Relaxed structures: Fm-3m Al(111) on I4/m Hf5Te4(110)

17 cells of Al(111) on 4 of Hf5Te4(110), with [2-31] along [001]; the film is strained by +2.0% and −4.2% in the plane and +1.2% along its normal. The learned potential PET-MAD placed the film on the substrate, for up to three pairs of terminations. DFT then relaxed up to 6 Å on each side of the interface, with the rest of the substrate held and the rest of the film rigid, and the same atoms of each slab alone.

The interface (Al102Hf40Te32), relaxed in r2SCAN+rVV10:
174
Lattice="-7.5469 0 0 0 -15.0812 0 0 0 40.32" pbc="T T F"
Te -5.662 -9.242 6.762
Te -1.888 -9.242 6.762
Te -3.775 -1.701 6.762
Te -0.001 -1.701 6.762
Hf -5.664 -14.652 7.181
Hf -1.891 -14.652 7.181
Hf -3.777 -7.111 7.181
Hf -0.004 -7.111 7.181
Te -3.774 -12.519 7.481
Te -0.001 -12.519 7.481
Te -5.661 -4.979 7.481
Te -1.887 -4.979 7.481
Hf -3.774 -9.988 8.865
Hf 0 -9.988 8.865
Hf -5.66 -2.447 8.865
Hf -1.887 -2.447 8.865
Hf -5.664 -7.547 9.374
Hf -1.891 -7.547 9.374
Hf -3.777 -0.007 9.374
Hf -0.004 -0.007 9.374
Hf -5.66 -12.655 9.732
Hf -1.887 -12.655 9.732
Hf -3.773 -5.115 9.732
Hf 0 -5.115 9.732
Te -5.66 -10.077 11.085
Te -1.887 -10.077 11.085
Te -3.773 -2.537 11.085
Te 0 -2.537 11.085
Hf -3.773 -7.977 11.751
Hf 0 -7.977 11.751
Hf -5.66 -0.436 11.751
Hf -1.887 -0.436 11.751
Te -3.774 -13.32 11.86
Te 0 -13.32 11.86
Te -5.66 -5.779 11.86
Te -1.887 -5.779 11.86
Te -3.773 -9.302 14.328
Te 0 -9.302 14.328
Te -5.66 -1.761 14.328
Te -1.887 -1.761 14.328
Hf -3.773 -14.645 14.437
Hf 0 -14.645 14.437
Hf -5.66 -7.104 14.437
Hf -1.887 -7.104 14.437
Te -5.662 -12.53 15.028
Te -7.54 -4.989 15.043
Te -3.774 -4.992 15.041
Te -1.883 -12.528 15.064
Hf -5.656 -9.957 16.443
Hf -1.895 -9.955 16.45
Hf -7.526 -2.42 16.44
Hf -3.799 -2.422 16.448
Hf -5.659 -15.065 16.86
Hf -1.88 -15.075 16.866
Hf -7.542 -7.526 16.865
Hf -3.768 -7.535 16.866
Hf -7.515 -12.584 17.226
Hf -3.801 -12.585 17.212
Hf -1.883 -5.073 17.203
Hf -5.653 -5.03 17.22
Te -7.535 -10.021 18.639
Te -1.884 -2.543 18.608
Te -3.784 -10.024 18.657
Te -5.665 -2.44 18.679
Te -1.892 -13.229 19.247
Te -5.652 -13.368 19.326
Te -7.533 -5.768 19.283
Te -3.777 -5.741 19.278
Hf -5.663 -7.993 19.537
Hf -1.892 -7.986 19.486
Hf -3.664 -0.465 19.489
Hf -0.119 -0.432 19.454
Al -2.698 -10.234 21.883
Al -0.455 -8.534 21.874
Al -3.358 -7.651 21.932
Al -4.102 -2.279 21.918
Al -1.9 -0.558 21.861
Al -7.292 -13.859 22.009
Al -5.46 -9.455 22.017
Al -1.165 -5.92 21.99
Al -6.786 -1.439 21.987
Al -4.569 -14.712 22.087
Al -2.409 -12.905 22.069
Al -5.011 -12.047 22.092
Al -0.122 -11.213 22.127
Al -5.916 -6.693 22.102
Al -3.717 -4.898 22.095
Al -6.359 -4.067 22.117
Al -1.447 -3.225 22.057
Al -6.219 -15 24.325
Al -1.319 -14.12 24.31
Al -7.075 -9.656 24.34
Al -2.201 -8.777 24.281
Al -4.876 -7.904 24.345
Al -0.01 -7.024 24.296
Al -2.653 -6.133 24.347
Al -5.741 -2.555 24.346
Al -0.867 -1.678 24.314
Al -3.53 -0.806 24.325
Al -3.975 -13.221 24.383
Al -6.651 -12.341 24.392
Al -1.767 -11.424 24.364
Al -4.414 -10.548 24.352
Al -5.324 -5.24 24.396
Al -0.44 -4.349 24.378
Al -3.101 -3.453 24.363
Al -2.91 -14.412 26.666
Al -5.574 -13.525 26.666
Al -0.691 -12.637 26.666
Al -3.354 -11.75 26.666
Al -6.018 -10.863 26.666
Al -1.135 -9.976 26.666
Al -3.798 -9.089 26.666
Al -6.462 -8.202 26.666
Al -1.579 -7.315 26.666
Al -4.242 -6.428 26.666
Al -6.906 -5.54 26.666
Al -2.022 -4.653 26.666
Al -4.686 -3.766 26.666
Al -7.35 -2.879 26.666
Al -2.466 -1.992 26.666
Al -5.13 -1.105 26.666
Al -0.247 -0.218 26.666
Al -4.538 -14.707 28.99
Al -7.202 -13.82 28.99
Al -2.318 -12.933 28.99
Al -4.982 -12.046 28.99
Al -0.099 -11.159 28.99
Al -2.762 -10.272 28.99
Al -5.426 -9.385 28.99
Al -0.543 -8.498 28.99
Al -3.206 -7.61 28.99
Al -5.87 -6.723 28.99
Al -0.987 -5.836 28.99
Al -3.65 -4.949 28.99
Al -6.314 -4.062 28.99
Al -1.431 -3.175 28.99
Al -4.094 -2.288 28.99
Al -6.758 -1.401 28.99
Al -1.875 -0.513 28.99
Al -6.119 -15.009 31.305
Al -1.236 -14.122 31.305
Al -3.899 -13.235 31.305
Al -6.563 -12.347 31.305
Al -1.68 -11.46 31.305
Al -4.343 -10.573 31.305
Al -7.007 -9.686 31.305
Al -2.123 -8.799 31.305
Al -4.787 -7.912 31.305
Al -7.451 -7.025 31.305
Al -2.567 -6.138 31.305
Al -5.231 -5.25 31.305
Al -0.348 -4.363 31.305
Al -3.011 -3.476 31.305
Al -5.675 -2.589 31.305
Al -0.792 -1.702 31.305
Al -3.455 -0.815 31.305
Al -2.844 -14.416 33.642
Al -5.507 -13.529 33.642
Al -0.624 -12.642 33.642
Al -3.288 -11.755 33.642
Al -5.951 -10.868 33.642
Al -1.068 -9.98 33.642
Al -3.732 -9.093 33.642
Al -6.395 -8.206 33.642
Al -1.512 -7.319 33.642
Al -4.176 -6.432 33.642
Al -6.839 -5.545 33.642
Al -1.956 -4.658 33.642
Al -4.62 -3.771 33.642
Al -7.283 -2.884 33.642
Al -2.4 -1.996 33.642
Al -5.063 -1.109 33.642
Al -0.18 -0.222 33.642

The strained slab of Fm-3m Al(111) alone (Al102), relaxed in r2SCAN+rVV10:
102
Lattice="-7.5469 0 0 0 -15.0812 0 0 0 25.6" pbc="T T F"
Al -4.635 -14.718 6.989
Al -7.299 -13.832 6.988
Al -2.416 -12.945 6.99
Al -5.081 -12.056 6.989
Al -0.198 -11.17 6.989
Al -2.861 -10.284 6.989
Al -5.525 -9.394 6.988
Al -0.64 -8.508 6.988
Al -3.301 -7.619 6.987
Al -5.965 -6.733 6.988
Al -1.081 -5.846 6.987
Al -3.744 -4.959 6.988
Al -6.409 -4.073 6.988
Al -1.524 -3.185 6.988
Al -4.187 -2.299 6.987
Al -6.852 -1.412 6.987
Al -1.969 -0.525 6.99
Al -6.215 -14.998 9.324
Al -1.33 -14.111 9.325
Al -3.994 -13.223 9.324
Al -6.658 -12.336 9.324
Al -1.775 -11.448 9.325
Al -4.439 -10.561 9.324
Al -7.103 -9.675 9.324
Al -2.219 -8.787 9.325
Al -4.883 -7.899 9.324
Al 0 -7.013 9.325
Al -2.664 -6.125 9.324
Al -5.327 -5.239 9.324
Al -0.444 -4.352 9.324
Al -3.107 -3.465 9.324
Al -5.769 -2.578 9.322
Al -0.887 -1.692 9.324
Al -3.551 -0.803 9.324
Al -2.922 -14.405 11.638
Al -5.585 -13.518 11.638
Al -0.702 -12.631 11.638
Al -3.366 -11.744 11.638
Al -6.029 -10.856 11.638
Al -1.146 -9.969 11.638
Al -3.809 -9.082 11.638
Al -6.473 -8.195 11.638
Al -1.59 -7.308 11.638
Al -4.253 -6.421 11.638
Al -6.917 -5.534 11.638
Al -2.034 -4.646 11.638
Al -4.697 -3.759 11.638
Al -7.361 -2.872 11.638
Al -2.478 -1.985 11.638
Al -5.141 -1.098 11.638
Al -0.258 -0.211 11.638
Al -4.549 -14.701 13.961
Al -7.213 -13.814 13.961
Al -2.33 -12.926 13.961
Al -4.993 -12.039 13.961
Al -0.11 -11.152 13.961
Al -2.774 -10.265 13.961
Al -5.437 -9.378 13.961
Al -0.554 -8.491 13.961
Al -3.218 -7.604 13.961
Al -5.881 -6.716 13.961
Al -0.998 -5.829 13.961
Al -3.662 -4.942 13.961
Al -6.325 -4.055 13.961
Al -1.442 -3.168 13.961
Al -4.106 -2.281 13.961
Al -6.769 -1.394 13.961
Al -1.886 -0.507 13.961
Al -6.13 -15.002 16.276
Al -1.247 -14.115 16.276
Al -3.911 -13.228 16.276
Al -6.574 -12.341 16.276
Al -1.691 -11.453 16.276
Al -4.354 -10.566 16.276
Al -7.018 -9.679 16.276
Al -2.135 -8.792 16.276
Al -4.798 -7.905 16.276
Al -7.462 -7.018 16.276
Al -2.579 -6.131 16.276
Al -5.242 -5.243 16.276
Al -0.359 -4.356 16.276
Al -3.023 -3.469 16.276
Al -5.686 -2.582 16.276
Al -0.803 -1.695 16.276
Al -3.467 -0.808 16.276
Al -2.855 -14.409 18.613
Al -5.519 -13.522 18.613
Al -0.635 -12.635 18.613
Al -3.299 -11.748 18.613
Al -5.963 -10.861 18.613
Al -1.079 -9.974 18.613
Al -3.743 -9.087 18.613
Al -6.407 -8.2 18.613
Al -1.523 -7.312 18.613
Al -4.187 -6.425 18.613
Al -6.851 -5.538 18.613
Al -1.967 -4.651 18.613
Al -4.631 -3.764 18.613
Al -7.294 -2.877 18.613
Al -2.411 -1.99 18.613
Al -5.075 -1.102 18.613
Al -0.191 -0.215 18.613
